Relaxed surfaces of RuMg3S4O16 (C2/m)

Miller indices refer to the conventional cell with roughly a = 8.0 Å, b = 5.2 Å, c = 13.1 Å, beta = 90.2°. A slab's termination, or an adsorbate's site, needn't be the most stable one. Unless it was free, the lattice is the bulk crystal's, which may come from another functional.

A (112) slab (9 Mg, 48 O, 3 Ru and 12 S atoms), relaxed in r2SCAN with the first 34 atoms held:
72
Lattice="4.756 0 0 0.9476 15.5087 0 0 0 26.6072" pbc="T T F"
S 2.452 15.459 11.141
S 4.337 7.746 11.154
O 0.899 3.651 11.417
O 3.78 11.406 11.44
Mg 1.923 5.54 11.507
Mg 4.782 13.268 11.495
O 2.925 7.402 11.562
O 1.049 15.157 11.585
S 2.368 11.062 11.848
S 4.253 3.349 11.86
O 1.666 12.301 12.134
O 2.179 0.708 12.187
O 3.575 4.6 12.173
O 4.941 8.572 12.19
O 4.326 2.509 13.103
O 2.45 10.264 13.126
Mg 3.835 0.429 13.304
Ru 1.931 8.183 13.304
O 1.411 6.103 13.481
O 4.292 13.857 13.504
O 0.735 0.15 14.42
O 3.677 7.794 14.417
O 5.043 11.767 14.434
O 2.195 4.065 14.473
S 4.365 13.017 14.747
S 1.494 5.304 14.759
O 2.812 1.21 15.022
O 0.937 8.964 15.045
Mg 3.836 3.098 15.112
Mg 1.939 10.826 15.1
O 4.838 4.961 15.167
O 2.962 12.715 15.19
S 1.41 0.907 15.466
S 4.281 8.62 15.453
O 2.593 5.683 7.154
S 2.468 10.118 7.46
O 2.723 8.637 7.605
O 1.004 10.374 7.829
S 1.743 5.234 8.247
O 0.42 5.843 8.172
O 1.605 3.76 8.33
Mg 3.685 7.098 8.284
O 3.142 10.783 8.755
O 2.461 5.685 9.507
Ru 4.84 10.77 9.61
O 5.312 12.463 9.616
O 4.297 8.456 9.841
O 1.38 0.788 9.927
Mg 1.838 2.636 9.889
O 3.628 2.628 10.745
O 1.72 10.229 10.83
O 3.155 14.227 10.821
O 5.033 6.486 10.937
O 3.585 9.881 15.67
O 0.706 2.139 15.787
O 2.142 6.137 15.777
O 4.99 13.738 15.862
O 1.534 0.069 16.68
Mg 2.024 13.731 16.718
O 4.32 7.911 16.766
O 3.306 3.903 16.991
Ru 3.778 5.596 16.997
O 1.4 10.681 17.1
O 0.72 5.583 17.852
Mg 4.933 9.269 18.323
O 2.257 12.606 18.277
O 3.442 10.524 18.435
S 2.119 11.133 18.361
O 2.857 5.992 18.778
O 1.138 7.729 19.002
S 1.393 6.249 19.147
O 1.269 10.683 19.453

A (113) slab (12 Mg, 64 O, 4 Ru and 16 S atoms), relaxed in r2SCAN with the first 35 atoms held:
96
Lattice="4.756 0 0 -0.9655 18.3089 0 0 0 26.559" pbc="T T F"
S 0.444 16.643 11.187
Mg 3.836 0.552 11.272
S 1.494 2.784 11.36
O 3.677 5.293 11.515
O 0.082 2.367 11.692
O -0.233 17.808 11.739
O -0.464 11.417 11.813
Mg 0.027 13.496 12.026
O 0.517 15.575 12.24
O 0.287 9.184 12.314
O 0.937 6.316 12.361
O 2.098 3.39 12.538
S 4.281 5.899 12.693
Mg 1.939 8.131 12.781
S -0.391 10.349 12.866
O 1.682 13.003 13.066
O 3.579 7.057 13.217
O 2.962 9.965 13.241
O 3.324 0.715 13.318
Ru 3.844 2.789 13.553
O 4.364 4.864 13.789
O 3.76 13.923 13.865
O 3.143 16.83 13.889
O 0.284 10.885 14.04
S 2.357 13.539 14.24
Mg 0.027 15.757 14.325
S 2.441 17.989 14.414
O 0.834 2.189 14.569
O 1.029 17.572 14.746
O 1.68 14.704 14.793
O 1.449 8.313 14.867
Mg 1.94 10.392 15.08
O 2.43 12.471 15.293
O 2.85 3.212 15.415
O 2.2 6.08 15.367
O 4.219 6.91 7.266
O 2.738 18.049 7.399
O 0.573 1.612 7.483
O 0.031 10.722 7.456
O 0.307 4.671 7.68
Ru 0.115 9.033 7.689
S 4.136 0.993 8.063
O 3.093 2.02 8.13
Mg 1.608 3.276 8.224
S 4.334 5.82 8.247
O 1.945 8.334 8.357
O 2.967 5.3 8.649
O 2.288 14.735 8.858
Mg 2.864 16.655 9.032
O 3.145 12.478 9.09
O 4.469 0.493 9.441
O 0.23 6.39 9.45
O 3.803 9.352 9.505
S 2.366 8.96 9.642
Mg -0.032 11.344 9.625
S 2.441 13.577 9.765
O 1.604 10.137 10.011
O -0.184 16.144 9.959
O 1.396 3.791 10.233
O 1.064 13.082 10.151
Ru 1.932 5.835 10.461
O 2.306 7.929 10.725
O 2.214 1.644 10.824
O 1.849 17.046 10.81
O 3.143 13.989 10.981
O 4.034 0.282 15.583
S 1.44 2.814 15.74
Mg 3.851 5.025 15.767
S 1.503 7.233 15.914
O 3.551 9.902 16.103
O 0.717 3.96 16.248
O 0.093 6.839 16.255
O -0.385 16.003 16.421
Ru 0.043 18.036 16.7
O 1.55 1.816 16.86
O 0.839 10.875 16.927
O 0.35 13.794 17.141
O 2.109 7.733 17.15
S -0.525 10.37 17.322
Mg 2.004 12.746 17.293
O 3.216 5.079 17.607
O 2.893 14.48 17.608
S -0.465 14.941 17.588
O 1.694 17.531 17.687
O 3.473 11.45 17.966
Mg 3.852 7.293 18.053
O -0.361 9.217 18.24
O -0.004 0.392 18.301
O -0.052 15.568 18.801
Mg 1.326 2.354 18.877
S 2.42 18.101 18.917
O -0.132 3.635 18.964
S 3.558 4.636 19
O 2.692 1.041 19.384
O 2.379 4.027 19.609
O 3.976 5.917 19.628

A (113) slab (12 Mg, 64 O, 4 Ru and 16 S atoms), relaxed in r2SCAN with the first 35 atoms held:
96
Lattice="4.756 0 0 -0.9655 18.3089 0 0 0 26.559" pbc="T T F"
S 0.444 16.643 11.187
Mg 3.836 0.552 11.272
S 1.494 2.784 11.36
O 3.677 5.293 11.515
O 0.082 2.367 11.692
O -0.233 17.808 11.739
O -0.464 11.417 11.813
Mg 0.027 13.496 12.026
O 0.517 15.575 12.24
O 0.287 9.184 12.314
O 0.937 6.316 12.361
O 2.098 3.39 12.538
S 4.281 5.899 12.693
Mg 1.939 8.131 12.781
S -0.391 10.349 12.866
O 1.682 13.003 13.066
O 3.579 7.057 13.217
O 2.962 9.965 13.241
O 3.324 0.715 13.318
Ru 3.844 2.789 13.553
O 4.364 4.864 13.789
O 3.76 13.923 13.865
O 3.143 16.83 13.889
O 0.284 10.885 14.04
S 2.357 13.539 14.24
Mg 0.027 15.757 14.325
S 2.441 17.989 14.414
O 0.834 2.189 14.569
O 1.029 17.572 14.746
O 1.68 14.704 14.793
O 1.449 8.313 14.867
Mg 1.94 10.392 15.08
O 2.43 12.471 15.293
O 2.85 3.212 15.415
O 2.2 6.08 15.367
O 4.221 6.912 7.273
O 2.727 18.048 7.405
O 0.558 1.614 7.474
Ru 0.09 9.026 7.643
O 0.056 10.755 7.555
O 0.292 4.668 7.675
S 4.126 0.994 8.063
O 3.081 2.019 8.133
Mg 1.593 3.271 8.219
S 4.328 5.817 8.252
O 1.92 8.35 8.351
O 2.954 5.308 8.646
O 2.284 14.741 8.864
Mg 2.862 16.651 9.034
O 3.141 12.486 9.102
O 4.47 0.502 9.441
O 0.223 6.369 9.459
O 3.812 9.319 9.481
S 2.367 8.958 9.635
Mg -0.019 11.349 9.601
S 2.438 13.584 9.774
O 1.625 10.139 10.023
O -0.183 16.147 9.957
O 1.396 3.79 10.233
O 1.062 13.091 10.161
Ru 1.934 5.833 10.463
O 2.3 7.922 10.718
O 2.214 1.643 10.826
O 1.849 17.049 10.812
O 3.14 14.002 10.989
O 4.033 0.282 15.584
S 1.44 2.814 15.74
Mg 3.852 5.028 15.769
S 1.503 7.234 15.915
O 3.55 9.903 16.105
O 0.716 3.959 16.248
O 0.094 6.839 16.256
O -0.379 16.011 16.427
Ru 0.042 18.038 16.7
O 1.546 1.813 16.858
O 0.839 10.874 16.929
O 2.11 7.733 17.15
O 0.356 13.8 17.141
S -0.524 10.37 17.323
Mg 2.009 12.747 17.292
O 3.212 5.081 17.605
O 2.898 14.484 17.612
S -0.459 14.944 17.594
O 1.697 17.553 17.685
O 3.475 11.451 17.967
Mg 3.849 7.29 18.058
O -0.363 9.216 18.241
O -0.004 0.402 18.315
O -0.043 15.568 18.807
Mg 1.3 2.337 18.883
S 2.418 18.108 18.927
O -0.149 3.63 18.966
S 3.543 4.632 18.999
O 2.687 1.046 19.397
O 2.358 4.024 19.599
O 3.96 5.912 19.632

A (110) slab (9 Mg, 48 O, 3 Ru and 12 S atoms), relaxed in r2SCAN:
72
Lattice="4.756 0 0 0.0177 12.8406 0 0 0 29.1691" pbc="T T F"
O 4.106 4.889 7.205
S 4.381 11.349 8.523
S 4.385 4.847 8.597
O 0.358 3.629 9.037
O 0.357 10.119 8.968
O 2.519 1.344 9.058
O 0.371 6.046 9.084
O 2.976 11.295 9.288
O 0.27 12.552 9.273
O 3.057 4.816 9.393
Mg 2.039 3.138 9.911
Ru 1.937 0.081 10.141
Mg 1.879 6.179 10.317
Mg 1.843 9.818 10.274
O 0.893 8.064 11.085
O 0.864 1.613 11.178
O 3.555 6.852 11.205
O 3.559 9.261 11.158
O 3.513 2.759 11.312
O 3.574 0.31 11.398
O 1.359 4.744 11.636
S 4.243 8.059 11.635
O 1.382 11.29 11.566
S 4.232 1.588 11.751
S 1.492 4.781 13.111
O 4.325 8.075 13.133
S 1.486 11.303 13.066
O 4.356 1.622 13.258
O 2.193 6.001 13.512
O 2.21 10.114 13.471
O 2.09 12.562 13.475
O 2.172 3.582 13.582
O 0.08 11.231 13.599
O 0.104 4.808 13.699
Ru 3.826 0.008 14.585
Mg 3.841 3.211 14.611
Mg 3.835 6.428 14.585
Mg 3.829 9.645 14.558
O 2.81 8.049 15.47
O 2.834 1.625 15.57
O 0.742 9.274 15.587
O 0.824 0.295 15.694
O 0.704 2.742 15.698
O 0.721 6.855 15.657
O 3.314 11.234 15.911
O 3.345 4.781 16.037
S 1.428 1.553 16.103
S 1.422 8.075 16.058
S 3.438 11.269 17.418
S 3.427 4.798 17.534
O 1.555 8.113 17.533
O 1.532 1.567 17.603
O 4.096 12.546 17.771
O 4.157 10.097 17.857
O 4.111 3.595 18.011
O 4.116 6.004 17.964
O 2.05 11.244 17.991
O 2.021 4.792 18.084
Mg 1.071 3.039 18.896
Mg 1.035 6.678 18.852
Ru 0.978 12.775 19.028
Mg 0.875 9.719 19.258
O 4.613 8.04 19.776
O 2.644 0.305 19.896
O 4.694 1.562 19.882
O 2.543 6.81 20.085
O 2.556 9.227 20.132
O 0.395 11.513 20.111
O 2.557 2.737 20.201
S 3.289 1.508 20.646
S 3.285 8.009 20.572
O 3.564 7.967 21.964

A (11-2) slab (9 Mg, 48 O, 3 Ru and 12 S atoms), relaxed in r2SCAN:
72
Lattice="4.756 0 0 -0.9121 15.5217 0 0 0 25.6218" pbc="T T F"
O 0.165 0.851 7.475
O 4.287 4.654 7.692
Mg 0.143 2.8 7.886
O 2.311 14.659 8.201
O 3.952 10.887 8.448
O 2.044 2.893 8.467
O 0.463 6.749 8.471
S 1.57 13.388 8.545
S -0.309 5.572 8.857
Ru 0.085 0.057 9.092
O 0.072 13.902 9.212
O 3.089 5.955 9.36
Mg 1.893 7.881 9.438
O 1.034 9.616 9.371
O 3.969 1.968 9.541
S -0.38 10.012 9.502
O 3.6 8.76 9.635
S 2.492 2.203 9.681
O 2.168 12.734 9.72
O 1.834 0.929 9.917
O 0.38 4.798 9.911
O -0.508 10.763 10.836
Mg 3.835 12.762 10.821
O 2.332 3.112 10.851
Mg 1.972 5.185 11.067
O 3.286 14.968 11.126
O 1.446 7.127 11.326
O 0.188 1.551 12.048
O 0.69 13.172 12.014
O 3.613 5.363 12.206
O 2.209 9.218 12.189
S 4.297 0.278 12.372
S 1.53 7.992 12.569
O 2.778 12.127 12.62
O 2.885 0.553 12.836
Ru 1.913 2.446 12.811
O 0.941 4.34 12.786
Mg 3.835 10.207 12.811
O 0.136 8.287 13.002
S 1.384 12.422 13.053
S 4.285 4.615 13.25
O 0.705 11.196 13.433
O -0.699 15.051 13.416
O 3.638 3.341 13.574
O 2.224 7.242 13.608
O 1.468 13.287 14.296
O 4.384 5.446 14.496
Mg 0.943 15.229 14.555
O 1.494 1.78 14.77
Mg 3.835 7.652 14.801
O 3.422 9.652 14.786
O 3.446 0.094 15.71
O 1.992 3.964 15.705
S 1.334 2.69 15.941
O 0.746 7.68 15.902
O 4.07 11.654 15.986
O -0.143 2.924 16.081
S 3.294 10.402 16.119
Mg 1.021 12.534 16.184
O 1.88 10.799 16.251
O -0.175 14.459 16.262
O 2.842 6.512 16.409
Ru 3.741 4.835 16.529
S 3.223 14.842 16.765
S 1.344 7.026 17.077
O 1.782 2 17.154
O 3.718 9.527 17.174
O 2.451 13.666 17.151
O 0.603 5.755 17.421
Mg 3.683 2.092 17.736
O 4.296 0.239 17.93
O 3.661 4.041 18.146

A (11-2) slab (9 Mg, 48 O, 3 Ru and 12 S atoms), relaxed in r2SCAN:
72
Lattice="4.756 0 0 -0.9121 15.5217 0 0 0 25.6218" pbc="T T F"
O 0.246 0.85 7.473
O 4.278 4.653 7.689
Mg 0.128 2.798 7.865
O 2.29 14.68 8.216
O 3.944 10.884 8.448
O 2.016 2.914 8.474
O 0.455 6.748 8.466
S 1.556 13.393 8.545
S -0.317 5.572 8.853
Ru 0.071 0.06 9.085
O 0.066 13.888 9.197
O 3.08 5.956 9.355
Mg 1.889 7.879 9.435
O 1.029 9.613 9.363
O 3.947 1.971 9.506
S -0.385 10.009 9.5
O 3.595 8.757 9.636
S 2.474 2.21 9.674
O 2.162 12.744 9.72
O 1.814 0.938 9.916
O 0.37 4.801 9.91
O -0.508 10.76 10.835
Mg 3.838 12.759 10.813
O 2.336 3.113 10.854
Mg 1.964 5.186 11.06
O 3.304 14.963 11.139
O 1.442 7.128 11.324
O 0.192 1.554 12.046
O 0.688 13.173 12.018
O 3.608 5.351 12.192
O 2.208 9.218 12.186
S 4.305 0.278 12.377
S 1.529 7.992 12.568
O 2.778 12.127 12.618
O 2.89 0.558 12.836
Ru 1.913 2.446 12.811
O 0.936 4.334 12.786
Mg 3.835 10.207 12.811
O 0.136 8.287 13.004
S 1.385 12.422 13.054
S 4.277 4.615 13.245
O 0.706 11.196 13.435
O -0.694 15.063 13.429
O 3.634 3.338 13.575
O 2.226 7.241 13.604
O 1.473 13.286 14.297
O 4.366 5.452 14.482
Mg 0.951 15.228 14.562
O 1.49 1.78 14.768
Mg 3.832 7.655 14.809
O 3.422 9.655 14.787
O 3.456 0.092 15.712
O 2.012 3.954 15.706
S 1.352 2.682 15.948
O 0.752 7.67 15.902
O -0.681 11.657 15.986
O -0.12 2.922 16.115
S 3.299 10.405 16.122
Mg 1.025 12.535 16.186
O 1.885 10.801 16.259
O -0.166 14.458 16.267
O 2.848 6.526 16.425
Ru 3.756 4.832 16.537
S 3.231 14.842 16.769
O 1.81 1.978 17.148
S 1.358 7.021 17.077
O 3.726 9.53 17.174
O 2.459 13.667 17.155
O 0.624 5.735 17.406
Mg 3.698 2.094 17.757
O 4.305 0.24 17.933
O 3.58 4.043 18.149
